Relaxed structures from a DFT study of the Σ67 (776)[1-10] symmetric tilt grain boundary in bcc W

They can include metastable forms and reference structures, such as a clean host or a free molecule. Learned potentials proposed many of the starting structures, and made any amorphous part.

One form of the boundary (W92), relaxed in r2SCAN:
92
Lattice="4.4816 0 0 0 12.9696 0 0 0 25.8539" pbc="T T T"
W 2.177 10.303 0.102
W 4.421 1.215 0.364
W 2.18 5.088 0.668
W 4.42 8.95 0.924
W 2.178 12.823 1.137
W 4.422 3.715 1.479
W 2.18 7.612 1.758
W 4.414 11.462 2.021
W 2.183 2.378 2.281
W 4.423 6.245 2.538
W 2.18 10.105 2.848
W 4.417 1.026 3.109
W 2.182 4.876 3.396
W 4.42 8.777 3.63
W 2.169 12.628 3.711
W 4.436 3.479 4.258
W 2.188 7.512 4.631
W 4.477 11.238 4.935
W 2.204 2.197 4.961
W 4.423 6.027 5.067
W 2.3 12.512 6.137
W 0.037 8.682 6.243
W 2.245 4.753 6.268
W 0.053 1.027 6.572
W 2.287 9.964 6.946
W 0.072 6.143 7.492
W 2.302 2.293 7.574
W 0.059 11.361 7.807
W 2.306 7.511 8.095
W 0.061 3.62 8.355
W 2.299 12.73 8.666
W 0.058 8.863 8.923
W 2.308 4.977 9.183
W 0.061 1.127 9.446
W 2.3 10.2 9.725
W 0.063 6.339 10.067
W 2.302 2.465 10.279
W 0.061 11.572 10.535
W 2.302 7.7 10.84
W 0.064 3.818 11.102
W 2.303 12.918 11.369
W 0.062 9.054 11.661
W 2.304 5.174 11.936
W 0.063 1.311 12.194
W 2.303 10.4 12.47
W 0.062 6.536 12.762
W 2.305 2.667 13.028
W 0.061 11.754 13.291
W 2.301 7.882 13.595
W 0.061 4.019 13.851
W 2.304 0.146 14.064
W 0.059 9.255 14.406
W 2.302 5.358 14.685
W 0.067 1.507 14.948
W 2.299 10.591 15.208
W 0.058 6.725 15.464
W 2.301 2.864 15.775
W 0.065 11.944 16.036
W 2.3 8.094 16.323
W 2.313 0.342 16.638
W 0.061 4.192 16.557
W 0.046 9.491 17.185
W 2.293 5.458 17.558
W 0.004 1.732 17.862
W 2.278 10.772 17.887
W 0.059 6.943 17.994
W 2.182 0.458 19.063
W 4.445 4.287 19.17
W 2.237 8.217 19.195
W 4.429 11.943 19.499
W 2.195 3.006 19.873
W 4.41 6.826 20.419
W 2.18 10.677 20.501
W 4.422 1.609 20.734
W 2.176 5.459 21.022
W 4.421 9.349 21.282
W 2.183 0.24 21.593
W 4.423 4.106 21.85
W 2.174 7.992 22.11
W 4.42 11.843 22.373
W 2.181 2.77 22.651
W 4.419 6.631 22.994
W 2.179 10.504 23.206
W 4.421 1.397 23.462
W 2.18 5.269 23.767
W 4.418 9.152 24.029
W 2.179 0.051 24.296
W 4.42 3.915 24.588
W 2.178 7.795 24.863
W 4.419 11.659 25.121
W 2.179 2.57 25.397
W 4.42 6.434 25.689

One form of the boundary (W92), relaxed in r2SCAN:
92
Lattice="4.4816 0 0 0 12.9696 0 0 0 25.8386" pbc="T T T"
W 2.241 11.67 0.155
W 0 2.562 0.398
W 2.241 6.434 0.68
W 0 10.3 0.956
W 2.241 1.223 1.237
W 0 5.073 1.526
W 2.241 8.958 1.776
W 0 12.84 2.044
W 2.241 3.717 2.329
W 0 7.6 2.602
W 2.241 11.472 2.877
W 0 2.391 3.115
W 2.241 6.229 3.328
W 0 10.106 3.702
W 2.241 1.14 4.112
W 0 4.817 4.376
W 2.241 8.753 4.51
W 0 12.618 4.653
W 0 7.431 5.366
W 2.241 11.31 5.636
W 0 2.188 5.727
W 2.241 6.043 5.811
W 2.241 3.431 6.461
W 0 9.915 6.468
W 0 12.528 7.117
W 2.241 8.673 7.201
W 0 4.826 7.292
W 2.241 0.947 7.562
W 2.241 6.134 8.275
W 0 2.268 8.418
W 2.241 11.302 8.552
W 0 7.625 8.817
W 2.241 3.621 9.227
W 0 12.713 9.601
W 2.241 8.876 9.813
W 0 4.987 10.051
W 2.241 1.115 10.327
W 0 10.202 10.6
W 2.241 6.355 10.885
W 0 2.473 11.153
W 2.241 11.557 11.403
W 0 7.708 11.692
W 2.241 3.815 11.973
W 0 12.919 12.249
W 2.241 9.047 12.53
W 0 5.185 12.773
W 2.241 1.299 13.075
W 0 10.407 13.318
W 2.241 6.536 13.599
W 0 2.67 13.875
W 2.241 11.746 14.156
W 0 7.897 14.445
W 2.241 4.012 14.695
W 0 0.13 14.963
W 2.241 9.253 15.248
W 0 5.369 15.521
W 2.241 1.497 15.797
W 0 10.579 16.035
W 2.241 6.741 16.247
W 0 2.863 16.621
W 2.241 11.829 17.031
W 0 8.152 17.296
W 2.241 4.216 17.43
W 0 0.351 17.573
W 0 5.538 18.286
W 2.241 1.659 18.556
W 0 10.782 18.646
W 2.241 6.927 18.731
W 0 3.054 19.387
W 2.241 9.539 19.38
W 0 0.442 20.036
W 2.241 4.297 20.121
W 0 8.144 20.211
W 2.241 12.023 20.481
W 2.241 6.836 21.194
W 0 10.701 21.337
W 2.241 1.667 21.471
W 0 5.344 21.736
W 2.241 9.348 22.146
W 0 0.256 22.52
W 2.241 4.094 22.732
W 0 7.982 22.97
W 2.241 11.854 23.246
W 0 2.768 23.519
W 2.241 6.615 23.804
W 0 10.496 24.072
W 2.241 1.412 24.322
W 0 5.261 24.611
W 2.241 9.155 24.892
W 0 0.051 25.168
W 2.241 3.923 25.449
W 0 7.784 25.692

One form of the boundary (W94), relaxed in r2SCAN:
94
Lattice="4.4816 0 0 0 12.9696 0 0 0 26.392" pbc="T T T"
W 2.241 10.461 0.147
W 0 1.349 0.361
W 2.241 5.252 0.609
W 0 9.113 0.961
W 2.241 12.962 1.184
W 0 3.871 1.356
W 2.241 7.768 1.774
W 0 11.609 2.085
W 2.241 2.515 2.253
W 0 6.424 2.53
W 2.241 10.231 2.915
W 0 1.144 3.118
W 2.241 5.069 3.317
W 0 8.896 3.712
W 2.241 12.756 3.811
W 0 3.718 3.893
W 2.241 7.567 4.654
W 2.241 2.195 5.066
W 0 6.112 5.133
W 0 11.251 5.072
W 0 3.272 6.252
W 2.241 12.424 6.281
W 0 8.597 6.387
W 2.241 4.729 6.605
W 0 0.761 7.026
W 2.241 9.842 7.13
W 0 5.999 7.664
W 2.241 2.106 7.881
W 0 11.214 8.013
W 2.241 7.371 8.304
W 0 3.49 8.756
W 2.241 12.556 8.921
W 0 8.714 9.117
W 2.241 4.845 9.487
W 0 0.938 9.761
W 2.241 10.056 9.938
W 0 6.197 10.303
W 2.241 2.307 10.588
W 0 11.409 10.793
W 2.241 7.55 11.061
W 0 3.658 11.431
W 2.241 12.761 11.65
W 0 8.905 11.862
W 2.241 5.021 12.218
W 0 1.152 12.505
W 2.241 10.255 12.706
W 0 6.375 13.01
W 2.241 2.508 13.344
W 0 11.62 13.557
W 2.241 7.717 13.805
W 0 3.856 14.157
W 2.241 0.008 14.38
W 0 9.098 14.552
W 2.241 5.201 14.97
W 0 1.361 15.281
W 2.241 10.454 15.449
W 0 6.545 15.726
W 2.241 2.739 16.111
W 0 11.825 16.314
W 2.241 7.9 16.513
W 0 4.073 16.908
W 2.241 0.214 17.007
W 0 9.251 17.089
W 2.241 5.403 17.85
W 0 1.718 18.268
W 0 6.858 18.329
W 2.241 10.775 18.262
W 0 9.697 19.448
W 2.241 0.545 19.477
W 0 4.373 19.583
W 2.241 8.24 19.801
W 0 12.209 20.222
W 2.241 3.128 20.326
W 0 6.971 20.86
W 2.241 10.863 21.077
W 0 1.755 21.209
W 2.241 5.599 21.5
W 0 9.479 21.952
W 2.241 0.414 22.118
W 0 4.255 22.313
W 2.241 8.125 22.683
W 0 12.032 22.957
W 2.241 2.914 23.134
W 0 6.773 23.499
W 2.241 10.662 23.784
W 0 1.561 23.989
W 2.241 5.42 24.257
W 0 9.311 24.627
W 2.241 0.208 24.846
W 0 4.065 25.058
W 2.241 7.949 25.414
W 0 11.818 25.701
W 2.241 2.715 25.902
W 0 6.595 26.206

One form of the boundary (W182), relaxed in r2SCAN:
182
Lattice="8.9633 0 0 4.4816 12.9696 0 0 0 25.5817" pbc="T T T"
W 6.701 11.675 0.121
W 11.162 11.677 0.124
W 4.444 2.552 0.39
W 8.936 2.564 0.385
W 6.691 6.445 0.63
W 11.17 6.432 0.666
W 4.446 10.315 0.938
W 8.934 10.329 0.958
W 2.225 1.212 1.231
W 6.676 1.211 1.224
W 4.449 5.073 1.497
W 8.931 5.083 1.496
W 6.702 8.972 1.741
W 11.159 8.973 1.758
W 4.451 12.83 1.974
W 8.934 12.819 2.091
W 2.212 3.709 2.316
W 6.686 3.711 2.297
W 4.439 7.618 2.565
W 8.942 7.631 2.579
W 6.712 11.475 2.897
W 11.145 11.487 2.889
W 4.473 2.362 3.141
W 8.912 2.372 3.097
W 2.213 6.254 3.334
W 6.691 6.256 3.257
W 4.446 10.098 3.642
W 8.936 10.155 3.77
W 2.244 1 4.015
W 6.657 1.062 4.048
W 8.913 4.841 4.245
W 4.476 4.861 4.242
W 6.684 8.776 4.417
W 11.176 8.786 4.43
W 4.423 12.606 4.514
W 8.952 12.582 4.966
W 2.213 3.502 5.053
W 4.472 7.532 5.441
W 8.926 7.456 5.403
W 8.984 2.131 5.712
W 4.415 2.193 5.749
W 6.69 6.03 5.693
W 6.689 11.27 5.692
W 11.223 11.26 5.704
W 2.224 6.045 5.839
W 6.732 3.422 6.313
W 4.521 12.498 6.912
W 6.768 8.69 6.996
W 11.209 8.68 7.013
W 4.466 4.771 7.064
W 8.998 4.764 7.082
W 2.354 0.908 7.202
W 6.64 0.866 7.209
W 8.992 10.105 7.525
W 4.507 9.943 7.669
W 6.77 6.153 8.135
W 4.499 2.253 8.305
W 9.007 2.261 8.298
W 2.267 6.152 8.25
W 6.799 11.379 8.499
W 11.197 11.369 8.505
W 4.526 7.504 8.817
W 8.988 7.546 8.812
W 2.27 3.588 9.071
W 6.751 3.598 9.054
W 8.994 12.716 9.304
W 4.506 12.715 9.403
W 6.768 8.876 9.623
W 11.223 8.878 9.64
W 4.519 4.968 9.896
W 8.995 4.973 9.895
W 6.739 1.102 10.149
W 2.284 1.104 10.152
W 4.518 10.205 10.431
W 8.992 10.223 10.429
W 6.759 6.323 10.748
W 2.27 6.333 10.793
W 8.987 2.448 10.986
W 4.519 2.453 10.996
W 6.758 11.574 11.252
W 11.231 11.57 11.253
W 4.517 7.703 11.539
W 8.993 7.713 11.542
W 2.272 3.8 11.806
W 6.755 3.799 11.815
W 4.51 12.914 12.085
W 8.996 12.915 12.077
W 6.755 9.06 12.372
W 11.237 9.059 12.364
W 4.513 5.159 12.638
W 8.998 5.162 12.635
W 2.283 1.292 12.915
W 6.744 1.295 12.912
W 4.509 10.406 13.176
W 9.001 10.417 13.181
W 6.753 6.524 13.421
W 2.275 6.538 13.457
W 4.511 2.64 13.749
W 8.999 2.654 13.729
W 6.769 11.759 14.015
W 11.22 11.758 14.022
W 4.514 7.887 14.287
W 8.996 7.896 14.288
W 2.286 3.997 14.549
W 6.742 3.998 14.532
W 8.994 0.139 14.765
W 4.511 0.151 14.882
W 6.759 9.258 15.087
W 11.233 9.261 15.107
W 4.503 5.339 15.37
W 9.006 5.352 15.356
W 2.3 1.483 15.68
W 6.733 1.494 15.688
W 4.533 10.598 15.888
W 8.971 10.607 15.932
W 6.754 6.714 16.047
W 11.232 6.716 16.125
W 8.998 2.872 16.433
W 4.509 2.815 16.56
W 6.787 11.907 16.839
W 11.201 11.969 16.806
W 4.532 8.129 17.036
W 8.969 8.109 17.032
W 2.269 4.183 17.221
W 6.761 4.194 17.207
W 9.022 0.363 17.305
W 4.493 0.387 17.757
W 11.232 9.468 17.844
W 8.973 5.438 18.232
W 4.518 5.514 18.194
W 2.222 1.71 18.494
W 6.756 1.699 18.483
W 6.755 6.939 18.484
W 4.461 10.839 18.503
W 9.03 10.776 18.54
W 11.221 6.925 18.63
W 6.713 9.548 19.104
W 8.924 0.472 19.703
W 2.236 4.29 19.804
W 6.677 4.28 19.787
W 4.447 8.205 19.873
W 8.979 8.198 19.855
W 6.805 12.104 19.999
W 11.091 12.062 19.993
W 4.453 2.865 20.316
W 8.938 3.027 20.46
W 6.675 6.817 20.926
W 11.178 6.818 21.041
W 4.438 10.709 21.089
W 8.946 10.717 21.096
W 2.248 1.601 21.296
W 6.646 1.591 21.29
W 4.457 5.424 21.603
W 8.918 5.465 21.608
W 6.694 9.371 21.845
W 11.175 9.381 21.862
W 4.451 0.254 22.095
W 8.939 0.254 22.194
W 2.222 4.092 22.431
W 6.677 4.093 22.414
W 4.45 7.996 22.685
W 8.926 8.001 22.686
W 6.706 11.868 22.94
W 11.161 11.866 22.943
W 4.453 2.747 23.22
W 8.927 2.765 23.222
W 6.685 6.647 23.539
W 11.174 6.636 23.584
W 4.458 10.522 23.777
W 8.926 10.516 23.787
W 2.214 1.399 24.044
W 6.687 1.396 24.043
W 4.452 5.257 24.333
W 8.928 5.267 24.33
W 6.689 9.17 24.605
W 11.172 9.17 24.597
W 4.449 0.054 24.868
W 8.935 0.056 24.876
W 2.208 3.911 25.155
W 6.69 3.91 25.162
W 4.447 7.808 25.426
W 8.932 7.811 25.429

The cleaved cell (W92), relaxed in r2SCAN:
92
Lattice="4.4816 0 0 0 12.9696 0 0 0 38.8539" pbc="T T F"
W 2.305 12.554 7.085
W 0.063 8.673 7.35
W 2.304 4.838 7.602
W 0.064 0.931 7.741
W 2.304 10.022 7.995
W 0.063 6.146 8.26
W 2.304 2.3 8.486
W 0.063 11.389 8.62
W 2.305 7.491 8.882
W 0.064 3.606 9.168
W 2.305 12.736 9.562
W 0.063 8.857 9.829
W 2.305 4.99 10.099
W 0.064 1.108 10.344
W 2.304 10.207 10.622
W 0.063 6.338 10.898
W 2.304 2.478 11.173
W 0.063 11.569 11.456
W 2.304 7.696 11.738
W 0.063 3.818 12
W 2.304 12.917 12.287
W 0.063 9.05 12.57
W 2.304 5.183 12.844
W 0.063 1.318 13.114
W 2.304 10.401 13.39
W 0.063 6.537 13.656
W 2.304 2.675 13.931
W 0.062 11.754 14.198
W 2.302 7.881 14.495
W 0.061 4.023 14.748
W 2.304 0.148 14.97
W 0.06 9.254 15.304
W 2.302 5.359 15.576
W 0.067 1.511 15.846
W 2.299 10.591 16.106
W 0.058 6.723 16.357
W 2.302 2.866 16.666
W 0.064 11.945 16.932
W 2.3 8.093 17.216
W 0.061 4.195 17.447
W 2.311 0.345 17.545
W 0.047 9.496 18.08
W 2.293 5.449 18.483
W 0.003 1.727 18.772
W 2.278 10.771 18.799
W 0.059 6.947 18.882
W 2.183 0.462 19.972
W 4.446 4.286 20.055
W 2.239 8.211 20.082
W 4.431 11.934 20.371
W 2.195 3.011 20.774
W 4.413 6.829 21.309
W 2.181 10.68 21.407
W 4.423 1.608 21.638
W 2.179 5.46 21.921
W 4.422 9.351 22.188
W 2.184 0.238 22.497
W 4.425 4.107 22.748
W 2.175 7.996 23.008
W 4.422 11.844 23.278
W 2.182 2.769 23.55
W 4.419 6.633 23.884
W 2.181 10.508 24.106
W 4.422 1.396 24.359
W 2.181 5.269 24.655
W 4.419 9.16 24.922
W 2.179 0.052 25.198
W 4.42 3.916 25.464
W 2.179 7.803 25.74
W 4.42 11.667 26.01
W 2.18 2.565 26.284
W 4.42 6.432 26.567
W 2.179 10.303 26.854
W 4.42 1.211 27.116
W 2.179 5.084 27.398
W 4.42 8.963 27.681
W 2.179 12.823 27.956
W 4.42 3.722 28.232
W 2.178 7.592 28.51
W 4.419 11.475 28.755
W 2.179 2.372 29.025
W 4.419 6.252 29.292
W 2.178 10.091 29.686
W 4.419 1.006 29.972
W 2.179 4.904 30.234
W 4.419 8.784 30.368
W 2.179 12.631 30.593
W 4.42 3.538 30.859
W 2.179 7.416 31.112
W 4.42 11.323 31.252
W 2.179 2.188 31.503
W 4.419 6.069 31.769

The cleaved cell (W92), relaxed in r2SCAN:
92
Lattice="4.4816 0 0 0 12.9696 0 0 0 38.8539" pbc="T T F"
W 2.319 2.144 6.95
W 0.079 11.258 7.225
W 0.079 3.466 7.654
W 2.32 12.567 7.878
W 0.078 8.725 8.181
W 2.32 4.84 8.411
W 0.078 0.974 8.524
W 2.319 10.035 8.847
W 0.079 6.167 9.154
W 2.319 2.316 9.438
W 0.078 11.414 9.694
W 2.319 7.523 9.829
W 0.079 3.656 10.239
W 2.319 12.756 10.507
W 0.078 8.886 10.745
W 2.319 5.017 11.048
W 0.079 1.146 11.337
W 2.319 10.226 11.584
W 0.077 6.366 11.857
W 2.319 2.498 12.179
W 0.078 11.596 12.435
W 2.318 7.727 12.677
W 0.078 3.859 12.992
W 2.318 12.942 13.247
W 0.077 9.073 13.519
W 2.317 5.219 13.796
W 0.079 1.338 14.081
W 2.318 10.421 14.335
W 0.076 6.575 14.604
W 2.319 2.697 14.895
W 0.076 11.778 15.158
W 2.314 7.907 15.452
W 0.074 4.055 15.709
W 2.318 0.174 15.933
W 0.072 9.281 16.257
W 2.314 5.391 16.532
W 0.081 1.536 16.813
W 2.311 10.618 17.067
W 0.069 6.752 17.317
W 2.312 2.901 17.635
W 0.077 11.971 17.898
W 2.31 8.123 18.177
W 0.071 4.225 18.417
W 2.326 0.372 18.507
W 0.054 9.527 19.046
W 2.299 5.478 19.441
W 4.48 1.774 19.723
W 0.065 6.981 19.839
W 2.283 10.804 19.751
W 2.161 0.499 20.928
W 4.431 4.32 21.029
W 2.232 8.244 21.046
W 4.408 11.982 21.349
W 2.177 3.041 21.748
W 4.391 6.85 22.266
W 2.156 10.712 22.363
W 4.4 1.642 22.602
W 2.156 5.493 22.893
W 4.399 9.381 23.143
W 2.161 0.269 23.457
W 4.403 4.138 23.714
W 2.151 8.026 23.958
W 4.397 11.877 24.229
W 2.16 2.798 24.51
W 4.396 6.663 24.842
W 2.157 10.544 25.061
W 4.398 1.426 25.314
W 2.156 5.299 25.608
W 4.394 9.192 25.873
W 2.155 0.087 26.16
W 4.396 3.944 26.433
W 2.154 7.822 26.688
W 4.396 11.688 26.98
W 2.155 2.593 27.257
W 4.395 6.47 27.549
W 2.154 10.347 27.817
W 4.395 1.237 28.098
W 2.154 5.109 28.377
W 4.394 8.981 28.643
W 2.154 12.858 28.894
W 4.395 3.753 29.167
W 2.154 7.638 29.426
W 4.394 11.476 29.819
W 2.154 2.395 30.114
W 4.395 6.294 30.381
W 2.153 10.168 30.506
W 4.395 1.045 30.734
W 2.155 4.923 30.998
W 4.394 8.804 31.247
W 2.154 12.707 31.393
W 4.395 3.576 31.643
W 2.153 7.46 31.904
